Relaxed crystal structures

Rb2HgGePo4 (I-42m), relaxed in r2SCAN+rVV10:
{"group": "I-42m", "cell": {"a": 8.912, "c": 7.446}, "sites": [["Rb", "4c", 0, 0.5, 0], ["Hg", "2a", 0, 0, 0], ["Ge", "2b", 0, 0, 0.5], ["Po", "8i", 0.1704, 0.1704, 0.2743]]}

Cs2HgSnPo4 (P4/nbm), relaxed in r2SCAN+rVV10:
{"group": "P4/nbm", "origin": 2, "cell": {"a": 9.214, "c": 7.718}, "sites": [["Cs", "2a", 0.25, 0.25, 0], ["Cs", "2b", 0.25, 0.25, 0.5], ["Hg", "2c", 0.75, 0.25, 0], ["Sn", "2d", 0.75, 0.25, 0.5], ["Po", "8m", 0.0806, 0.9194, 0.2597]]}

Cs2HgSnPo4 (C2), relaxed in r2SCAN+rVV10:
{"group": "C2", "cell": {"a": 8.396, "b": 12.932, "c": 7.3, "beta": 118.42}, "sites": [["Cs", "2a", 0, 0.357, 0], ["Cs", "2b", 0, 0.6059, 0.5], ["Hg", "2a", 0, -0.0109, 0], ["Sn", "2b", 0, -0.0107, 0.5], ["Po", "4c", 0.2125, 0.1176, 0.8574], ["Po", "4c", 0.2012, 0.8542, 0.3727]]}
